Relaxed structures from a DFT study of the reaction PH3(g) → PH2* + H* (dissociative adsorption; PH2 goes to the Si atom and H to the C atom) at an atom of a step's edge and the lower terrace's nearest (bare Si and bare C) on otherwise H-covered 4H-SiC(000-1) with bilayer steps

They can include metastable forms and reference structures, such as a clean host or a free molecule. Learned potentials proposed many of the starting structures, and made any amorphous part.

A slab (C80H73PSi80), relaxed in r2SCAN+rVV10 with the first 96 atoms held:
234
Lattice="12.2996 0 0 0 21.3035 0 0 0 22.5" pbc="T T F"
H 0 0 6
H 3.075 0 6
H 6.15 0 6
H 9.225 0 6
H 1.537 2.663 6
H 4.612 2.663 6
H 7.687 2.663 6
H 10.762 2.663 6
H 0 5.326 6
H 3.075 5.326 6
H 6.15 5.326 6
H 9.225 5.326 6
H 1.537 7.989 6
H 4.612 7.989 6
H 7.687 7.989 6
H 10.762 7.989 6
H 0 10.652 6
H 3.075 10.652 6
H 6.15 10.652 6
H 9.225 10.652 6
H 1.537 13.315 6
H 4.612 13.315 6
H 7.687 13.315 6
H 10.762 13.315 6
H 0 15.978 6
H 3.075 15.978 6
H 6.15 15.978 6
H 9.225 15.978 6
H 1.537 18.641 6
H 4.612 18.641 6
H 7.687 18.641 6
H 10.762 18.641 6
Si 0 0 7.49
Si 3.075 0 7.49
Si 6.15 0 7.49
Si 9.225 0 7.49
Si 1.537 2.663 7.49
Si 4.612 2.663 7.49
Si 7.687 2.663 7.49
Si 10.762 2.663 7.49
Si 0 5.326 7.49
Si 3.075 5.326 7.49
Si 6.15 5.326 7.49
Si 9.225 5.326 7.49
Si 1.537 7.989 7.49
Si 4.612 7.989 7.49
Si 7.687 7.989 7.49
Si 10.762 7.989 7.49
Si 0 10.652 7.49
Si 3.075 10.652 7.49
Si 6.15 10.652 7.49
Si 9.225 10.652 7.49
Si 1.537 13.315 7.49
Si 4.612 13.315 7.49
Si 7.687 13.315 7.49
Si 10.762 13.315 7.49
Si 0 15.978 7.49
Si 3.075 15.978 7.49
Si 6.15 15.978 7.49
Si 9.225 15.978 7.49
Si 1.537 18.641 7.49
Si 4.612 18.641 7.49
Si 7.687 18.641 7.49
Si 10.762 18.641 7.49
C 0 1.775 8.117
C 3.075 1.775 8.117
C 6.15 1.775 8.117
C 9.225 1.775 8.117
C 1.537 4.438 8.117
C 4.612 4.438 8.117
C 7.687 4.438 8.117
C 10.762 4.438 8.117
C 0 7.101 8.117
C 3.075 7.101 8.117
C 6.15 7.101 8.117
C 9.225 7.101 8.117
C 1.537 9.764 8.117
C 4.612 9.764 8.117
C 7.687 9.764 8.117
C 10.762 9.764 8.117
C 0 12.427 8.117
C 3.075 12.427 8.117
C 6.15 12.427 8.117
C 9.225 12.427 8.117
C 1.537 15.09 8.117
C 4.612 15.09 8.117
C 7.687 15.09 8.117
C 10.762 15.09 8.117
C 0 17.753 8.117
C 3.075 17.753 8.117
C 6.15 17.753 8.117
C 9.225 17.753 8.117
C 1.537 20.416 8.117
C 4.612 20.416 8.117
C 7.687 20.416 8.117
C 10.762 20.416 8.117
Si 0.003 1.781 10.002
Si 3.08 1.791 10.002
Si 6.149 1.786 9.999
Si 9.226 1.779 10.002
Si 1.546 4.444 9.999
Si 7.691 4.439 9.995
Si 10.768 4.44 9.997
Si 4.62 4.502 10.046
Si 0.013 7.097 9.997
Si 3.128 7.076 10.036
Si 6.115 7.071 9.998
Si 9.233 7.099 9.983
Si 1.531 9.757 9.993
Si 4.592 9.758 9.987
Si 7.687 9.756 9.988
Si 10.76 9.757 9.997
Si 3.066 12.421 9.996
Si 6.143 12.417 9.997
Si 9.22 12.418 9.998
Si 12.293 12.421 9.997
Si 1.533 15.088 10.007
Si 4.608 15.086 10.007
Si 7.683 15.085 10.008
Si 10.757 15.087 10.008
Si 3.073 17.747 10.014
Si 6.147 17.746 10.014
Si 9.222 17.746 10.014
Si 12.297 17.747 10.015
Si 1.539 20.426 9.986
Si 4.612 20.426 9.986
Si 7.686 20.424 9.986
Si 10.762 20.423 9.986
C 1.542 0.892 10.59
C 4.614 0.891 10.59
C 7.687 0.89 10.589
C 10.764 0.889 10.591
C 0.004 3.556 10.591
C 3.082 3.563 10.596
C 6.156 3.557 10.596
C 9.23 3.555 10.591
C 1.548 6.217 10.584
C 7.702 6.222 10.561
C 10.768 6.217 10.579
C 3.063 8.878 10.625
C 6.141 8.876 10.603
C 9.219 8.869 10.628
C 12.293 8.872 10.631
C 1.528 11.533 10.628
C 4.604 11.528 10.63
C 7.68 11.523 10.631
C 10.755 11.529 10.63
C 3.069 14.191 10.629
C 6.144 14.187 10.63
C 9.219 14.188 10.63
C 12.293 14.192 10.628
C 0 19.536 10.568
C 3.075 19.536 10.568
C 6.149 19.536 10.568
C 9.224 19.535 10.568
C 4.643 6.242 10.664
C 1.534 16.864 10.665
C 4.609 16.862 10.665
C 7.683 16.861 10.665
C 10.758 16.863 10.665
H 1.54 0.887 11.692
H 4.614 0.887 11.691
H 7.686 0.885 11.691
H 10.763 0.883 11.692
H 6.171 3.526 11.697
H 0.004 3.559 11.692
H 3.063 3.564 11.697
H 9.229 3.556 11.693
H 1.539 6.186 11.683
H 7.789 6.203 11.653
H 10.765 6.2 11.679
H 0 19.584 11.662
H 3.075 19.584 11.662
H 6.149 19.584 11.662
H 9.224 19.584 11.662
Si 6.099 8.887 12.432
Si 9.215 8.839 12.501
Si 3.013 8.871 12.49
Si 12.28 8.866 12.508
Si 1.514 11.521 12.514
Si 4.59 11.504 12.513
Si 7.664 11.487 12.516
Si 10.746 11.504 12.518
Si 3.065 14.165 12.515
Si 6.138 14.157 12.516
Si 9.209 14.155 12.517
Si 12.285 14.168 12.515
Si 1.53 16.833 12.564
Si 4.605 16.831 12.564
Si 7.678 16.828 12.565
Si 10.751 16.831 12.564
H 6.312 5.455 12.82
H 9.224 7.435 13.026
H 2.914 7.488 13.032
H 12.295 7.468 13.043
C 4.577 9.696 13.121
C 7.644 9.662 13.12
C 10.735 9.722 13.121
C 1.502 9.754 13.119
C 3.059 12.385 13.118
C 6.131 12.37 13.119
C 9.2 12.367 13.12
C 12.277 12.395 13.117
C 1.526 15.038 13.115
C 4.603 15.035 13.116
C 7.674 15.032 13.117
C 10.745 15.035 13.116
P 5.685 6.657 13.155
C 3.068 17.587 13.316
C 6.142 17.585 13.316
C 9.214 17.586 13.316
C 12.289 17.584 13.316
H 3.069 18.677 13.301
H 6.143 18.676 13.301
H 9.209 18.676 13.301
H 12.285 18.675 13.302
H 4.389 6.349 13.575
H 1.514 9.748 14.218
H 4.606 9.71 14.219
H 7.63 9.678 14.218
H 10.741 9.724 14.221
H 3.059 12.395 14.218
H 6.132 12.383 14.22
H 9.206 12.381 14.221
H 12.284 12.402 14.217
H 1.527 15.029 14.216
H 4.603 15.026 14.217
H 7.676 15.023 14.218
H 10.75 15.026 14.217
H 3.068 17.287 14.372
H 6.143 17.286 14.373
H 9.216 17.287 14.373
H 12.291 17.285 14.372
H 6.255 6.755 14.483

A slab (C80H73PSi80), relaxed in r2SCAN+rVV10 with the first 96 atoms held:
234
Lattice="12.2996 0 0 0 21.3035 0 0 0 22.5" pbc="T T F"
H 0 0 6
H 3.075 0 6
H 6.15 0 6
H 9.225 0 6
H 1.537 2.663 6
H 4.612 2.663 6
H 7.687 2.663 6
H 10.762 2.663 6
H 0 5.326 6
H 3.075 5.326 6
H 6.15 5.326 6
H 9.225 5.326 6
H 1.537 7.989 6
H 4.612 7.989 6
H 7.687 7.989 6
H 10.762 7.989 6
H 0 10.652 6
H 3.075 10.652 6
H 6.15 10.652 6
H 9.225 10.652 6
H 1.537 13.315 6
H 4.612 13.315 6
H 7.687 13.315 6
H 10.762 13.315 6
H 0 15.978 6
H 3.075 15.978 6
H 6.15 15.978 6
H 9.225 15.978 6
H 1.537 18.641 6
H 4.612 18.641 6
H 7.687 18.641 6
H 10.762 18.641 6
Si 0 0 7.49
Si 3.075 0 7.49
Si 6.15 0 7.49
Si 9.225 0 7.49
Si 1.537 2.663 7.49
Si 4.612 2.663 7.49
Si 7.687 2.663 7.49
Si 10.762 2.663 7.49
Si 0 5.326 7.49
Si 3.075 5.326 7.49
Si 6.15 5.326 7.49
Si 9.225 5.326 7.49
Si 1.537 7.989 7.49
Si 4.612 7.989 7.49
Si 7.687 7.989 7.49
Si 10.762 7.989 7.49
Si 0 10.652 7.49
Si 3.075 10.652 7.49
Si 6.15 10.652 7.49
Si 9.225 10.652 7.49
Si 1.537 13.315 7.49
Si 4.612 13.315 7.49
Si 7.687 13.315 7.49
Si 10.762 13.315 7.49
Si 0 15.978 7.49
Si 3.075 15.978 7.49
Si 6.15 15.978 7.49
Si 9.225 15.978 7.49
Si 1.537 18.641 7.49
Si 4.612 18.641 7.49
Si 7.687 18.641 7.49
Si 10.762 18.641 7.49
C 0 1.775 8.117
C 3.075 1.775 8.117
C 6.15 1.775 8.117
C 9.225 1.775 8.117
C 1.537 4.438 8.117
C 4.612 4.438 8.117
C 7.687 4.438 8.117
C 10.762 4.438 8.117
C 0 7.101 8.117
C 3.075 7.101 8.117
C 6.15 7.101 8.117
C 9.225 7.101 8.117
C 1.537 9.764 8.117
C 4.612 9.764 8.117
C 7.687 9.764 8.117
C 10.762 9.764 8.117
C 0 12.427 8.117
C 3.075 12.427 8.117
C 6.15 12.427 8.117
C 9.225 12.427 8.117
C 1.537 15.09 8.117
C 4.612 15.09 8.117
C 7.687 15.09 8.117
C 10.762 15.09 8.117
C 0 17.753 8.117
C 3.075 17.753 8.117
C 6.15 17.753 8.117
C 9.225 17.753 8.117
C 1.537 20.416 8.117
C 4.612 20.416 8.117
C 7.687 20.416 8.117
C 10.762 20.416 8.117
Si 0.003 1.781 10.002
Si 3.08 1.791 10.002
Si 6.148 1.786 9.999
Si 9.226 1.779 10.002
Si 1.546 4.444 9.999
Si 7.691 4.439 9.995
Si 10.768 4.44 9.997
Si 4.62 4.503 10.046
Si 0.013 7.097 9.998
Si 3.129 7.075 10.036
Si 6.114 7.07 9.999
Si 9.233 7.099 9.983
Si 1.531 9.757 9.993
Si 4.593 9.758 9.987
Si 7.687 9.756 9.988
Si 10.76 9.757 9.997
Si 3.066 12.421 9.997
Si 6.143 12.417 9.997
Si 9.22 12.418 9.998
Si 12.293 12.421 9.997
Si 1.533 15.088 10.007
Si 4.608 15.086 10.008
Si 7.683 15.085 10.008
Si 10.757 15.087 10.008
Si 3.073 17.747 10.014
Si 6.147 17.746 10.014
Si 9.222 17.746 10.014
Si 12.297 17.747 10.015
Si 1.539 20.426 9.986
Si 4.612 20.426 9.986
Si 7.686 20.424 9.986
Si 10.762 20.423 9.986
C 1.542 0.892 10.59
C 4.614 0.891 10.59
C 7.686 0.89 10.59
C 10.764 0.889 10.591
C 0.004 3.556 10.591
C 3.082 3.563 10.595
C 6.156 3.558 10.596
C 9.229 3.555 10.591
C 1.548 6.217 10.584
C 7.702 6.222 10.561
C 10.768 6.217 10.579
C 3.063 8.878 10.626
C 6.141 8.875 10.604
C 9.219 8.869 10.628
C 12.293 8.872 10.631
C 1.528 11.533 10.628
C 4.604 11.528 10.63
C 7.681 11.524 10.631
C 10.756 11.529 10.63
C 3.07 14.191 10.629
C 6.145 14.187 10.63
C 9.219 14.188 10.63
C 12.293 14.192 10.628
C 0 19.536 10.568
C 3.075 19.536 10.568
C 6.149 19.536 10.568
C 9.224 19.536 10.568
C 4.642 6.241 10.665
C 1.534 16.864 10.665
C 4.609 16.862 10.665
C 7.683 16.861 10.665
C 10.758 16.863 10.665
H 1.54 0.887 11.692
H 4.614 0.887 11.692
H 7.686 0.885 11.691
H 10.763 0.883 11.692
H 6.171 3.527 11.697
H 0.004 3.559 11.692
H 3.063 3.564 11.697
H 9.229 3.556 11.693
H 1.539 6.186 11.683
H 7.789 6.202 11.653
H 10.765 6.2 11.679
H 0 19.584 11.662
H 3.075 19.585 11.662
H 6.149 19.584 11.662
H 9.224 19.584 11.662
Si 6.1 8.89 12.433
Si 9.215 8.84 12.501
Si 3.014 8.871 12.49
Si 12.281 8.866 12.508
Si 1.514 11.521 12.514
Si 4.59 11.505 12.514
Si 7.665 11.488 12.516
Si 10.746 11.505 12.518
Si 3.065 14.165 12.515
Si 6.139 14.157 12.516
Si 9.209 14.155 12.517
Si 12.285 14.168 12.515
Si 1.53 16.834 12.564
Si 4.606 16.831 12.564
Si 7.678 16.829 12.565
Si 10.751 16.831 12.564
H 6.316 5.46 12.828
H 9.223 7.436 13.027
H 2.916 7.488 13.033
H 12.295 7.468 13.044
C 4.577 9.696 13.121
C 7.645 9.664 13.12
C 10.736 9.723 13.122
C 1.503 9.754 13.119
C 3.059 12.385 13.118
C 6.132 12.37 13.119
C 9.2 12.368 13.12
C 12.277 12.395 13.117
C 1.527 15.038 13.115
C 4.604 15.035 13.116
C 7.674 15.032 13.117
C 10.745 15.035 13.116
P 5.692 6.664 13.164
C 3.068 17.587 13.316
C 6.142 17.586 13.316
C 9.214 17.586 13.316
C 12.29 17.585 13.316
H 3.069 18.677 13.301
H 6.143 18.676 13.301
H 9.209 18.677 13.301
H 12.286 18.675 13.302
H 4.397 6.359 13.587
H 1.514 9.748 14.218
H 4.606 9.711 14.219
H 7.631 9.68 14.218
H 10.742 9.725 14.221
H 3.059 12.396 14.219
H 6.133 12.384 14.22
H 9.207 12.381 14.221
H 12.284 12.403 14.217
H 1.527 15.029 14.216
H 4.604 15.027 14.217
H 7.676 15.024 14.218
H 10.75 15.027 14.217
H 3.068 17.287 14.372
H 6.143 17.287 14.373
H 9.216 17.287 14.373
H 12.291 17.285 14.372
H 6.266 6.765 14.489
